Relaxed structures: P4/mbm Nb3B2(110) on Fm-3m Pt(111)

3 cells of Nb3B2(110) on 12 of Pt(111), with [1-10] along [01-1]; the film is strained by −2.3% and −4.7% in the plane and +2.2% along its normal. The learned potential PET-MAD placed the film on the substrate, for up to three pairs of terminations. DFT then relaxed up to 6 Å on each side of the interface, with the rest of the substrate held and the rest of the film rigid, and the same atoms of each slab alone.

The interface (36 B, 54 Nb and 72 Pt atoms), relaxed in r2SCAN+rVV10:
162
Lattice="-4.1741 -7.2298 0 8.3482 -4.8199 0 0 0 40.32" pbc="T T F"
Pt 2.785 -11.242 7.264
Pt -1.389 -8.832 7.264
Pt 1.393 -8.832 7.264
Pt 4.176 -8.832 7.264
Pt -2.781 -6.422 7.264
Pt 0.002 -6.422 7.264
Pt 2.785 -6.422 7.264
Pt 5.567 -6.422 7.264
Pt -1.39 -4.012 7.264
Pt 1.393 -4.012 7.264
Pt 4.176 -4.012 7.264
Pt 0.002 -1.602 7.264
Pt 4.175 -10.443 9.555
Pt 0.001 -8.033 9.555
Pt 2.784 -8.033 9.555
Pt 5.566 -8.033 9.555
Pt -1.39 -5.623 9.555
Pt 1.392 -5.623 9.555
Pt 4.175 -5.623 9.555
Pt 6.958 -5.623 9.555
Pt 0.001 -3.213 9.555
Pt 2.784 -3.213 9.555
Pt 5.566 -3.213 9.555
Pt 1.392 -0.803 9.555
Pt 2.783 -9.64 11.806
Pt -1.391 -7.23 11.806
Pt 1.391 -7.23 11.806
Pt 4.174 -7.23 11.806
Pt -2.783 -4.82 11.806
Pt 0 -4.82 11.806
Pt 2.783 -4.82 11.806
Pt 5.566 -4.82 11.806
Pt -1.391 -2.41 11.806
Pt 1.391 -2.41 11.806
Pt 4.174 -2.41 11.806
Pt 0 0 11.806
Pt 2.859 -11.289 14.034
Pt -1.345 -8.862 14.033
Pt 1.44 -8.857 14.041
Pt -2.735 -6.423 14.042
Pt 4.219 -4.047 14.041
Pt 0.023 -1.648 14.042
Pt 4.2 -8.811 14.076
Pt 5.559 -6.46 14.077
Pt -0.005 -6.414 14.054
Pt 2.769 -6.417 14.051
Pt -1.415 -4.001 14.13
Pt 1.38 -4.016 14.054
Pt -2.743 -8.052 16.234
Pt 1.489 -10.495 16.263
Pt 4.258 -10.344 16.264
Pt 0.05 -8.05 16.281
Pt 2.822 -7.993 16.344
Pt 4.163 -5.672 16.344
Pt 6.918 -5.739 16.265
Pt 1.348 -5.594 16.32
Pt 2.826 -3.242 16.28
Pt -1.367 -5.588 16.42
Pt -0.014 -3.247 16.42
Pt 5.575 -8.035 16.674
Pt 4.115 -12.009 18.295
Pt 0.143 -9.717 18.547
Pt 2.938 -9.553 18.616
Pt -1.363 -7.281 18.579
Pt 1.426 -7.185 18.578
Pt 5.573 -4.988 18.615
Pt 2.766 -4.865 18.577
Pt 1.456 -2.401 18.579
Pt -2.62 -4.884 19.014
Pt -1.249 -2.507 19.012
Pt 0.113 -4.879 19.221
Pt 4.217 -7.248 19.317
Nb 1.686 -10.608 20.737
Nb -1.081 -9.01 20.75
Nb -3.826 -7.425 20.734
Nb 1.412 -7.982 21.033
Nb 3.449 -4.453 21.033
Nb 4.124 -9.584 21.104
Nb -1.4 -6.377 21.1
Nb 6.192 -6.001 21.104
Nb 0.654 -2.821 21.1
Nb -1.776 -3.789 21.795
Nb 1.015 -5.4 21.901
Nb 3.793 -7.004 21.973
B 3.104 -11.426 22.481
B 0.313 -9.815 22.494
B -2.46 -8.214 22.499
Nb 2.453 -9.329 23.436
B 4.752 -8.591 23.397
Nb -0.324 -7.722 23.43
B 1.947 -6.977 23.411
B 5.646 -7.042 23.397
Nb -3.111 -6.114 23.429
B -0.831 -5.362 23.382
B 2.847 -5.419 23.411
Nb 5.137 -4.681 23.436
B 0.059 -3.821 23.382
Nb 2.356 -3.08 23.431
Nb -0.43 -1.47 23.43
B 3.1 -11.424 24.373
B 0.313 -9.815 24.374
B -2.465 -8.211 24.374
Nb 1.008 -5.396 25.042
Nb -1.767 -3.794 25.033
Nb 3.797 -7.006 25.054
Nb 4.148 -9.612 25.669
Nb 1.362 -8.002 25.671
Nb -1.42 -6.397 25.668
Nb 6.229 -6.008 25.669
Nb 3.442 -4.4 25.671
Nb 0.661 -2.793 25.668
Nb 1.708 -10.62 26.323
Nb -1.075 -9.013 26.323
Nb -3.858 -7.407 26.323
B 5.187 -7.808 26.969
B 2.404 -6.201 26.969
B -0.378 -4.595 26.969
B 3.545 -10.656 27.915
B 0.763 -9.05 27.915
Nb 3.05 -8.296 27.915
B -2.02 -7.443 27.915
Nb 0.267 -6.69 27.915
Nb 4.54 -5.716 27.914
Nb -2.516 -5.083 27.915
B 6.828 -4.959 27.915
Nb 1.757 -4.11 27.914
B 4.045 -3.352 27.915
Nb -1.026 -2.503 27.914
B 1.262 -1.746 27.915
B 5.186 -7.808 28.842
B 2.403 -6.202 28.842
B -0.379 -4.595 28.842
Nb 1.708 -10.62 29.531
Nb -1.075 -9.014 29.531
Nb -3.857 -7.407 29.531
Nb 4.135 -9.631 30.155
Nb 1.352 -8.024 30.155
Nb -1.43 -6.418 30.155
Nb 6.238 -5.988 30.155
Nb 3.455 -4.381 30.155
Nb 0.672 -2.775 30.155
Nb 3.795 -7.007 30.764
Nb 1.013 -5.4 30.764
Nb -1.77 -3.793 30.764
B 3.1 -11.423 31.372
B 0.317 -9.816 31.372
B -2.466 -8.21 31.372
B 4.761 -8.545 32.215
B 5.613 -7.071 32.219
B 1.978 -6.939 32.215
B 2.83 -5.464 32.219
B -0.805 -5.332 32.215
B 0.047 -3.858 32.219
Nb 2.455 -9.327 32.465
Nb -0.328 -7.721 32.465
Nb -3.11 -6.114 32.465
Nb 5.134 -4.688 32.462
Nb 2.352 -3.081 32.462
Nb -0.431 -1.474 32.462
B 3.1 -11.426 33.082
B 0.317 -9.819 33.082
B -2.466 -8.212 33.082

The strained slab of P4/mbm Nb3B2(110) alone (36 B and 54 Nb atoms), relaxed in r2SCAN+rVV10:
90
Lattice="-4.1741 -7.2298 0 8.3482 -4.8199 0 0 0 25.6" pbc="T T F"
Nb 1.686 -10.606 6.614
Nb -1.096 -8.999 6.614
Nb -3.879 -7.393 6.614
Nb 4.119 -9.605 6.992
Nb 1.337 -7.998 6.992
Nb -1.446 -6.392 6.992
Nb 6.21 -5.984 6.992
Nb 3.427 -4.377 6.992
Nb 0.645 -2.771 6.992
Nb 3.773 -6.991 7.839
Nb 0.991 -5.384 7.839
Nb -1.792 -3.778 7.839
B 3.078 -11.409 8.353
B 0.295 -9.803 8.353
B -2.488 -8.196 8.353
Nb 2.43 -9.318 9.307
B 4.716 -8.572 9.302
Nb -0.353 -7.711 9.307
B 1.933 -6.965 9.302
B 5.613 -7.017 9.302
Nb -3.135 -6.105 9.307
B -0.85 -5.358 9.302
B 2.831 -5.411 9.302
Nb 5.117 -4.664 9.307
B 0.048 -3.804 9.302
Nb 2.334 -3.058 9.307
Nb -0.449 -1.451 9.307
B 3.078 -11.409 10.264
B 0.295 -9.803 10.264
B -2.488 -8.196 10.264
Nb 3.773 -6.991 10.943
Nb 0.991 -5.385 10.943
Nb -1.792 -3.778 10.943
Nb 4.123 -9.598 11.547
Nb 1.341 -7.992 11.547
Nb -1.442 -6.385 11.547
Nb 6.206 -5.99 11.547
Nb 3.423 -4.384 11.547
Nb 0.641 -2.777 11.547
Nb 1.686 -10.606 12.203
Nb -1.097 -8.999 12.203
Nb -3.879 -7.393 12.203
B 5.165 -7.794 12.849
B 2.383 -6.187 12.849
B -0.4 -4.581 12.849
B 3.524 -10.643 13.795
B 0.741 -9.036 13.795
Nb 3.028 -8.282 13.794
B -2.042 -7.429 13.795
Nb 0.245 -6.676 13.794
Nb 4.518 -5.702 13.794
Nb -2.538 -5.069 13.794
B 6.806 -4.945 13.795
Nb 1.735 -4.096 13.794
B 4.023 -3.338 13.795
Nb -1.048 -2.489 13.794
B 1.24 -1.732 13.795
B 5.164 -7.794 14.722
B 2.382 -6.188 14.722
B -0.401 -4.581 14.722
Nb 1.687 -10.606 15.411
Nb -1.096 -9 15.411
Nb -3.879 -7.393 15.411
Nb 4.113 -9.617 16.035
Nb 1.331 -8.01 16.035
Nb -1.452 -6.404 16.035
Nb 6.216 -5.974 16.035
Nb 3.433 -4.367 16.035
Nb 0.65 -2.76 16.035
Nb 3.774 -6.993 16.644
Nb 0.991 -5.386 16.644
Nb -1.792 -3.779 16.644
B 3.078 -11.409 17.253
B 0.295 -9.802 17.253
B -2.488 -8.195 17.253
B 4.739 -8.531 18.095
B 5.591 -7.057 18.099
B 1.957 -6.925 18.095
B 2.808 -5.45 18.099
B -0.826 -5.318 18.095
B 0.025 -3.844 18.099
Nb 2.433 -9.313 18.346
Nb -0.349 -7.707 18.346
Nb -3.132 -6.1 18.346
Nb 5.113 -4.673 18.342
Nb 2.33 -3.067 18.342
Nb -0.453 -1.46 18.342
B 3.078 -11.412 18.962
B 0.295 -9.805 18.962
B -2.487 -8.198 18.962

The interface (36 B, 54 Nb and 72 Pt atoms), relaxed in r2SCAN+rVV10:
162
Lattice="-4.1741 -7.2298 0 8.3482 -4.8199 0 0 0 40.32" pbc="T T F"
Pt 2.785 -11.242 7.03
Pt -1.389 -8.832 7.03
Pt 1.393 -8.832 7.03
Pt 4.176 -8.832 7.03
Pt -2.781 -6.422 7.03
Pt 0.002 -6.422 7.03
Pt 2.785 -6.422 7.03
Pt 5.567 -6.422 7.03
Pt -1.39 -4.012 7.03
Pt 1.393 -4.012 7.03
Pt 4.176 -4.012 7.03
Pt 0.002 -1.602 7.03
Pt 4.175 -10.443 9.322
Pt 0.001 -8.033 9.322
Pt 2.784 -8.033 9.322
Pt 5.566 -8.033 9.322
Pt -1.39 -5.623 9.322
Pt 1.392 -5.623 9.322
Pt 4.175 -5.623 9.322
Pt 6.958 -5.623 9.322
Pt 0.001 -3.213 9.322
Pt 2.784 -3.213 9.322
Pt 5.566 -3.213 9.322
Pt 1.392 -0.803 9.322
Pt 2.783 -9.64 11.573
Pt -1.391 -7.23 11.573
Pt 1.391 -7.23 11.573
Pt 4.174 -7.23 11.573
Pt -2.783 -4.82 11.573
Pt 0 -4.82 11.573
Pt 2.783 -4.82 11.573
Pt 5.566 -4.82 11.573
Pt -1.391 -2.41 11.573
Pt 1.391 -2.41 11.573
Pt 4.174 -2.41 11.573
Pt 0 0 11.573
Pt 1.395 -8.871 13.826
Pt 4.206 -8.87 13.818
Pt 0.001 -6.465 13.777
Pt 2.827 -6.451 13.788
Pt 5.609 -6.428 13.838
Pt -1.368 -4.035 13.806
Pt 1.404 -4.009 13.781
Pt 0.009 -1.559 13.821
Pt 2.764 -1.608 13.85
Pt 2.798 -11.22 13.903
Pt -2.792 -6.447 13.88
Pt 4.212 -4.026 13.851
Pt 2.816 -8.09 16.046
Pt 1.388 -5.656 15.96
Pt 0.006 -3.078 16.012
Pt 0.014 -8.079 16.094
Pt 5.584 -8.056 16.066
Pt -1.313 -5.683 16.062
Pt 4.245 -5.652 16.117
Pt 2.794 -3.32 16.071
Pt 6.984 -5.548 16.166
Pt 4.22 -10.471 16.298
Pt 1.415 -10.45 16.299
Pt -2.774 -8.027 16.346
Pt 2.646 -5.626 18.234
Pt -2.43 -4.771 18.26
Pt 0.361 -4.304 18.263
Pt 2.882 -1.973 18.256
Pt 1.466 -8.312 18.358
Pt 6.809 -7.072 18.427
Pt 4.111 -7.739 18.451
Pt 6.889 -4.258 18.549
Pt -0.594 -6.728 18.727
Nb 0.629 -1.411 19.249
Nb 5.042 -5.582 19.8
Pt 4.644 -2.92 19.926
Nb 2.224 -3.893 19.985
Pt -2.847 -6.364 20.209
Pt 3.097 -9.484 20.261
Nb 2.545 -6.802 20.705
Nb 5.481 -8.314 20.767
Nb -0.286 -5.093 20.781
B 6.119 -3.906 21.351
B 3.297 -2.309 21.492
B 0.528 -0.679 21.498
Nb -1.457 -7.438 22.246
B 4.436 -6.726 22.179
Nb 6.747 -6.003 22.208
B 1.65 -5.129 22.187
Nb 1.134 -2.767 22.239
Nb 1.241 -9 22.296
B 3.584 -8.25 22.302
B 0.772 -6.639 22.297
Nb 3.93 -4.414 22.279
Nb 4.078 -10.637 22.383
B -2.004 -5.034 22.386
B -1.131 -3.531 22.357
B 6.088 -3.891 23.203
B 3.301 -2.295 23.273
B 0.551 -0.675 23.259
Nb 5.393 -8.297 23.922
Nb 2.609 -6.69 23.899
Nb -0.164 -5.088 23.922
Nb 2.95 -9.301 24.525
Nb 0.183 -7.699 24.527
Nb -2.587 -6.104 24.537
Nb 5.048 -5.697 24.492
Nb 2.259 -4.099 24.511
Nb -0.518 -2.475 24.515
Nb 7.478 -4.697 25.154
Nb 4.694 -3.093 25.161
Nb 1.922 -1.488 25.16
B 4 -7.501 25.832
B 1.222 -5.901 25.834
B -1.566 -4.29 25.834
B 2.363 -10.35 26.771
Nb 4.649 -9.597 26.771
B -0.42 -8.744 26.771
Nb 1.867 -7.99 26.771
B -3.203 -7.137 26.771
Nb 6.139 -7.017 26.77
Nb -0.916 -6.384 26.771
Nb 3.357 -5.41 26.77
B 5.645 -4.653 26.771
Nb 0.574 -3.803 26.77
B 2.862 -3.046 26.771
B 0.079 -1.439 26.771
B 4.004 -7.502 27.718
B 1.221 -5.896 27.718
B -1.562 -4.289 27.718
Nb 7.488 -4.681 28.354
Nb 4.705 -3.075 28.354
Nb 1.922 -1.468 28.354
Nb 2.963 -9.305 29.032
Nb 0.18 -7.699 29.032
Nb -2.603 -6.092 29.032
Nb 5.043 -5.702 28.971
Nb 2.26 -4.096 28.971
Nb -0.523 -2.489 28.971
Nb 5.396 -8.304 29.616
Nb 2.613 -6.698 29.616
Nb -0.169 -5.091 29.616
B 6.104 -3.868 30.226
B 3.321 -2.262 30.226
B 0.538 -0.655 30.226
Nb 6.726 -6.006 31.147
Nb 3.943 -4.399 31.147
Nb 1.161 -2.793 31.147
B 3.559 -8.274 31.202
B 0.776 -6.667 31.202
B 4.445 -6.74 31.242
B -2.007 -5.06 31.202
B 1.662 -5.133 31.242
B -1.121 -3.526 31.242
Nb 4.027 -10.676 31.309
Nb 1.245 -9.07 31.309
Nb -1.538 -7.463 31.309
B 6.05 -3.96 31.971
B 3.267 -2.353 31.971
B 0.484 -0.747 31.971
Nb 5.398 -8.301 32.674
Nb 2.615 -6.694 32.674
Nb -0.168 -5.088 32.674
Nb 5.082 -5.654 33.334
Nb 2.299 -4.047 33.334
Nb -0.484 -2.44 33.334

The strained slab of P4/mbm Nb3B2(110) alone (36 B and 54 Nb atoms), relaxed in r2SCAN+rVV10:
90
Lattice="-4.1741 -7.2298 0 8.3482 -4.8199 0 0 0 26.88" pbc="T T F"
Nb 5.045 -5.667 6.766
Nb 2.26 -4.059 6.766
Nb -0.52 -2.45 6.766
Nb 5.402 -8.256 7.48
Nb 2.62 -6.649 7.479
Nb -0.163 -5.043 7.48
B 6.024 -3.966 8.186
B 3.241 -2.36 8.186
B 0.459 -0.753 8.186
Nb 4.004 -10.678 8.87
Nb 1.221 -9.071 8.87
B 3.544 -8.262 8.934
Nb -1.562 -7.465 8.87
B 0.761 -6.656 8.934
B 4.428 -6.73 8.927
B 1.645 -5.124 8.927
B -2.022 -5.049 8.934
B -1.138 -3.517 8.927
Nb 6.699 -6.01 9.003
Nb 3.917 -4.403 9.003
Nb 1.134 -2.797 9.003
B 6.073 -3.881 9.953
B 3.291 -2.274 9.953
B 0.508 -0.667 9.953
Nb 5.366 -8.32 10.577
Nb 2.583 -6.713 10.577
Nb -0.2 -5.106 10.577
Nb 2.942 -9.304 11.157
Nb 0.159 -7.698 11.157
Nb -2.623 -6.091 11.157
Nb 5.02 -5.705 11.206
Nb 2.237 -4.098 11.206
Nb -0.545 -2.491 11.206
Nb 7.469 -4.676 11.826
Nb 4.686 -3.07 11.826
Nb 1.903 -1.463 11.826
B 3.977 -7.512 12.498
B 1.194 -5.905 12.498
B -1.589 -4.299 12.498
B 2.344 -10.346 13.44
Nb 4.63 -9.593 13.44
B -0.439 -8.74 13.44
Nb 1.848 -7.986 13.44
B -3.222 -7.133 13.44
Nb 6.12 -7.013 13.439
Nb -0.935 -6.38 13.44
Nb 3.338 -5.406 13.439
B 5.626 -4.649 13.44
Nb 0.555 -3.799 13.439
B 2.843 -3.042 13.44
B 0.06 -1.435 13.44
B 3.985 -7.498 14.387
B 1.202 -5.892 14.387
B -1.581 -4.285 14.387
Nb 7.468 -4.677 15.023
Nb 4.686 -3.071 15.023
Nb 1.903 -1.464 15.023
Nb 5.024 -5.699 15.64
Nb 2.241 -4.092 15.64
Nb -0.542 -2.485 15.64
Nb 2.943 -9.302 15.701
Nb 0.161 -7.695 15.701
Nb -2.622 -6.088 15.701
Nb 5.377 -8.3 16.285
Nb 2.594 -6.694 16.285
Nb -0.189 -5.087 16.285
B 6.085 -3.864 16.894
B 3.302 -2.258 16.894
B 0.519 -0.651 16.894
Nb 6.707 -6.002 17.816
Nb 3.924 -4.396 17.816
Nb 1.142 -2.789 17.816
B 3.54 -8.27 17.871
B 0.757 -6.663 17.871
B 4.426 -6.736 17.911
B -2.026 -5.056 17.871
B 1.643 -5.129 17.911
B -1.14 -3.522 17.911
Nb 4.008 -10.672 17.978
Nb 1.226 -9.066 17.978
Nb -1.557 -7.459 17.978
B 6.031 -3.956 18.64
B 3.248 -2.349 18.64
B 0.465 -0.743 18.64
Nb 5.379 -8.297 19.343
Nb 2.596 -6.691 19.343
Nb -0.187 -5.084 19.343
Nb 5.062 -5.65 20.003
Nb 2.28 -4.043 20.003
Nb -0.503 -2.436 20.003

The interface (36 B, 54 Nb and 72 Pt atoms), relaxed in r2SCAN+rVV10:
162
Lattice="-4.1741 -7.2298 0 8.3482 -4.8199 0 0 0 38.4" pbc="T T F"
Pt 2.785 -11.242 6.536
Pt -1.389 -8.832 6.536
Pt 1.393 -8.832 6.536
Pt 4.176 -8.832 6.536
Pt -2.781 -6.422 6.536
Pt 0.002 -6.422 6.536
Pt 2.785 -6.422 6.536
Pt 5.567 -6.422 6.536
Pt -1.39 -4.012 6.536
Pt 1.393 -4.012 6.536
Pt 4.176 -4.012 6.536
Pt 0.002 -1.602 6.536
Pt 4.175 -10.443 8.828
Pt 0.001 -8.033 8.828
Pt 2.784 -8.033 8.828
Pt 5.566 -8.033 8.828
Pt -1.39 -5.623 8.828
Pt 1.392 -5.623 8.828
Pt 4.175 -5.623 8.828
Pt 6.958 -5.623 8.828
Pt 0.001 -3.213 8.828
Pt 2.784 -3.213 8.828
Pt 5.566 -3.213 8.828
Pt 1.392 -0.803 8.828
Pt 2.783 -9.64 11.079
Pt -1.391 -7.23 11.079
Pt 1.391 -7.23 11.079
Pt 4.174 -7.23 11.079
Pt -2.783 -4.82 11.079
Pt 0 -4.82 11.079
Pt 2.783 -4.82 11.079
Pt 5.566 -4.82 11.079
Pt -1.391 -2.41 11.079
Pt 1.391 -2.41 11.079
Pt 4.174 -2.41 11.079
Pt 0 0 11.079
Pt 2.8 -11.243 13.329
Pt 4.152 -8.868 13.347
Pt 5.588 -6.458 13.298
Pt -0.016 -6.441 13.326
Pt 2.802 -6.442 13.322
Pt -1.383 -4.053 13.321
Pt 1.455 -4.042 13.318
Pt 4.213 -3.992 13.301
Pt 0.076 -1.657 13.297
Pt -1.359 -8.812 13.402
Pt 1.373 -8.792 13.383
Pt -2.809 -6.463 13.357
Pt 7.08 -5.708 15.44
Pt 1.335 -5.715 15.55
Pt 4.205 -5.565 15.518
Pt 1.446 -10.338 15.575
Pt 5.526 -8.088 15.579
Pt -1.461 -5.686 15.583
Pt 0.037 -3.319 15.55
Pt 2.828 -3.198 15.609
Pt 4.163 -10.471 15.745
Pt 2.807 -8.024 15.682
Pt -2.74 -8.042 15.761
Pt -0.006 -8.029 15.905
Pt 5.936 -4.738 17.558
Pt -1.304 -2.452 17.726
Pt -0.308 -5.128 17.843
Pt 2.512 -4.883 17.773
Pt 4.293 -6.89 17.861
Pt 1.354 -2.477 17.924
Pt 5.009 -9.47 18.143
Pt 1.622 -7.742 18.14
Pt 4.225 -2.745 18.114
Pt -3.945 -7.236 18.165
Pt -1.232 -7.541 18.472
Pt 2.591 -10.066 19.256
B 0.542 -3.961 19.322
B 5.903 -7.234 19.399
B 3.339 -5.697 19.446
Nb 1.105 -6.113 20.142
Nb 5.397 -5.088 20.237
Nb -1.641 -4.524 20.155
Nb 2.647 -3.498 20.191
Nb -0.151 -1.884 20.172
B 3.678 -11.634 20.279
B 0.678 -9.928 20.311
B 1.553 -8.435 20.34
Nb 3.849 -7.805 20.308
B 4.482 -10.107 20.358
B -2.011 -8.345 20.37
B -1.159 -6.867 20.456
B 0.496 -3.99 21.131
B 6.039 -7.231 21.152
B 3.252 -5.632 21.184
Nb -0.199 -8.43 21.982
Nb -2.973 -6.813 21.98
Nb 2.578 -10.046 22.053
Nb 5.027 -9.029 22.519
Nb 2.221 -7.423 22.521
Nb -0.53 -5.789 22.502
Nb 7.1 -5.421 22.477
Nb 4.316 -3.819 22.495
Nb 1.528 -2.211 22.485
Nb 4.663 -6.421 23.102
Nb 1.885 -4.806 23.095
Nb -0.894 -3.198 23.094
B 3.971 -10.841 23.846
B 1.191 -9.237 23.85
B -1.59 -7.622 23.843
B 5.619 -7.988 24.749
B 6.505 -6.454 24.741
B 2.833 -6.382 24.749
B 0.053 -4.771 24.744
B 3.719 -4.848 24.746
B 0.938 -3.239 24.742
Nb 3.334 -8.735 24.779
Nb 0.548 -7.129 24.773
Nb -2.231 -5.522 24.774
Nb 6.006 -4.107 24.769
Nb 3.223 -2.495 24.77
Nb 0.443 -0.889 24.768
B 3.974 -10.838 25.721
B 1.191 -9.232 25.721
B -1.592 -7.625 25.721
Nb 4.669 -6.42 26.368
Nb 1.886 -4.813 26.368
Nb -0.897 -3.206 26.368
Nb 5.016 -9.033 27.001
Nb 2.233 -7.426 27.001
Nb -0.55 -5.82 27.001
Nb 7.104 -5.415 27.002
Nb 4.322 -3.808 27.002
Nb 1.539 -2.201 27.002
Nb 2.582 -10.035 27.612
Nb -0.2 -8.429 27.612
Nb -2.983 -6.822 27.612
B 6.061 -7.224 28.279
B 3.278 -5.617 28.279
B 0.496 -4.011 28.279
B 3.524 -11.619 29.237
B 4.424 -10.059 29.235
B 0.741 -10.012 29.237
B 1.641 -8.453 29.235
B -2.042 -8.405 29.237
Nb 3.927 -7.71 29.208
B -1.142 -6.846 29.235
Nb 1.144 -6.103 29.208
Nb 5.414 -5.133 29.205
Nb -1.639 -4.496 29.208
Nb 2.631 -3.527 29.205
Nb -0.152 -1.92 29.205
B 6.062 -7.224 30.186
B 3.279 -5.617 30.186
B 0.496 -4.011 30.186
Nb 2.582 -10.035 30.688
Nb -0.201 -8.428 30.688
Nb -2.983 -6.822 30.688
Nb 5.01 -9.046 31.564
Nb 2.227 -7.439 31.564
Nb -0.556 -5.833 31.564
Nb 7.116 -5.396 31.562
Nb 4.333 -3.789 31.562
Nb 1.551 -2.183 31.562
Nb 4.673 -6.421 31.932
Nb 1.89 -4.814 31.932
Nb -0.893 -3.207 31.932

The strained slab of P4/mbm Nb3B2(110) alone (36 B and 54 Nb atoms), relaxed in r2SCAN+rVV10:
90
Lattice="-4.1741 -7.2298 0 8.3482 -4.8199 0 0 0 25.6" pbc="T T F"
B 6.059 -7.244 6.519
B 3.276 -5.637 6.519
B 0.494 -4.031 6.519
Nb 3.924 -7.729 7.224
Nb 1.141 -6.122 7.224
Nb 5.411 -5.152 7.223
Nb -1.642 -4.516 7.224
Nb 2.629 -3.546 7.223
Nb -0.154 -1.939 7.223
B 3.543 -11.602 7.466
B 4.401 -10.116 7.466
B 0.76 -9.996 7.466
B 1.618 -8.509 7.466
B -2.023 -8.389 7.466
B -1.164 -6.902 7.466
B 6.059 -7.244 8.293
B 3.276 -5.637 8.293
B 0.493 -4.031 8.293
Nb 2.58 -10.056 8.901
Nb -0.202 -8.449 8.9
Nb -2.985 -6.842 8.9
Nb 5.022 -9.041 9.538
Nb 2.239 -7.434 9.538
Nb -0.544 -5.827 9.538
Nb 7.096 -5.447 9.538
Nb 4.314 -3.841 9.538
Nb 1.531 -2.234 9.538
Nb 4.667 -6.441 10.145
Nb 1.885 -4.834 10.145
Nb -0.898 -3.227 10.145
B 3.972 -10.859 10.865
B 1.189 -9.252 10.865
B -1.594 -7.646 10.865
Nb 3.329 -8.759 11.79
B 5.614 -8.014 11.782
Nb 0.546 -7.153 11.79
B 6.503 -6.474 11.782
B 2.832 -6.407 11.782
Nb -2.237 -5.546 11.79
B 3.721 -4.867 11.782
B 0.049 -4.801 11.782
Nb 6.006 -4.122 11.79
B 0.938 -3.261 11.782
Nb 3.223 -2.515 11.79
Nb 0.441 -0.909 11.79
B 3.972 -10.859 12.748
B 1.19 -9.252 12.748
B -1.593 -7.646 12.748
Nb 4.667 -6.44 13.396
Nb 1.885 -4.834 13.396
Nb -0.898 -3.227 13.396
Nb 5.014 -9.054 14.029
Nb 2.232 -7.447 14.029
Nb -0.551 -5.84 14.029
Nb 7.103 -5.435 14.029
Nb 4.32 -3.829 14.029
Nb 1.538 -2.222 14.029
Nb 2.581 -10.056 14.639
Nb -0.202 -8.449 14.639
Nb -2.985 -6.843 14.639
B 6.06 -7.244 15.307
B 3.277 -5.638 15.307
B 0.494 -4.031 15.307
Nb 3.925 -7.73 16.236
Nb 1.143 -6.123 16.236
Nb 5.412 -5.154 16.233
Nb -1.64 -4.517 16.236
Nb 2.63 -3.547 16.233
Nb -0.153 -1.941 16.233
B 3.522 -11.639 16.265
B 4.422 -10.08 16.262
B 0.739 -10.032 16.265
B 1.64 -8.473 16.262
B -2.043 -8.426 16.265
B -1.143 -6.867 16.262
B 6.06 -7.245 17.214
B 3.278 -5.638 17.214
B 0.495 -4.031 17.214
Nb 2.581 -10.055 17.716
Nb -0.202 -8.449 17.716
Nb -2.985 -6.842 17.716
Nb 5.008 -9.067 18.591
Nb 2.225 -7.46 18.591
Nb -0.557 -5.853 18.591
Nb 7.115 -5.416 18.589
Nb 4.332 -3.81 18.589
Nb 1.549 -2.203 18.589
Nb 4.671 -6.441 18.96
Nb 1.889 -4.835 18.96
Nb -0.894 -3.228 18.96
